Relaxed crystal structures

Sc2B2C (R-3m), relaxed in r2SCAN:
{"group": "R-3m", "cell": {"a": 3.205, "c": 19.004}, "sites": [["C", "3a", 0, 0, 0], ["Sc", "6c", 0, 0, 0.4007], ["B", "6c", 0, 0, 0.1665]]}

Mo2Tc2C (R-3m), relaxed in r2SCAN:
{"group": "R-3m", "cell": {"a": 2.934, "c": 26.805}, "sites": [["C", "3a", 0, 0, 0], ["Mo", "6c", 0, 0, 0.3786], ["Tc", "6c", 0, 0, 0.2052]]}

Mo2Tc2C (R-3m), relaxed in r2SCAN:
{"group": "R-3m", "cell": {"a": 2.882, "c": 27.437}, "sites": [["C", "3a", 0, 0, 0], ["Mo", "6c", 0, 0, 0.2865], ["Tc", "6c", 0, 0, 0.1302]]}

Tc4C (R-3m), relaxed in r2SCAN:
{"group": "R-3m", "cell": {"a": 2.812, "c": 27.387}, "sites": [["C", "3a", 0, 0, 0], ["Tc", "6c", 0, 0, 0.285], ["Tc", "6c", 0, 0, 0.1277]]}

NbMo2C2 (R-3m), relaxed in r2SCAN:
{"group": "R-3m", "cell": {"a": 3.065, "c": 22.123}, "sites": [["Nb", "3a", 0, 0, 0], ["Mo", "6c", 0, 0, 0.2201], ["C", "6c", 0, 0, 0.3946]]}

Mo3C2 (R-3m), relaxed in r2SCAN:
{"group": "R-3m", "cell": {"a": 3.048, "c": 21.744}, "sites": [["Mo", "3a", 0, 0, 0], ["Mo", "6c", 0, 0, 0.2211], ["C", "6c", 0, 0, 0.3935]]}

TiMo2C2 (P-3m1), relaxed in r2SCAN:
{"group": "P-3m1", "cell": {"a": 3.001, "c": 7.328}, "sites": [["Ti", "1a", 0, 0, 0], ["Mo", "2d", "1/3", "2/3", 0.3378], ["C", "2d", "1/3", "2/3", 0.8233]]}

TiMo2C2 (Cmcm), relaxed in r2SCAN:
{"group": "Cmcm", "cell": {"a": 3.037, "b": 9.752, "c": 7.589}, "sites": [["Ti", "4c", 0, 0.9098, 0.25], ["Mo", "8f", 0, 0.6391, 0.0736], ["C", "4a", 0, 0, 0], ["C", "4c", 0, 0.2594, 0.25]]}
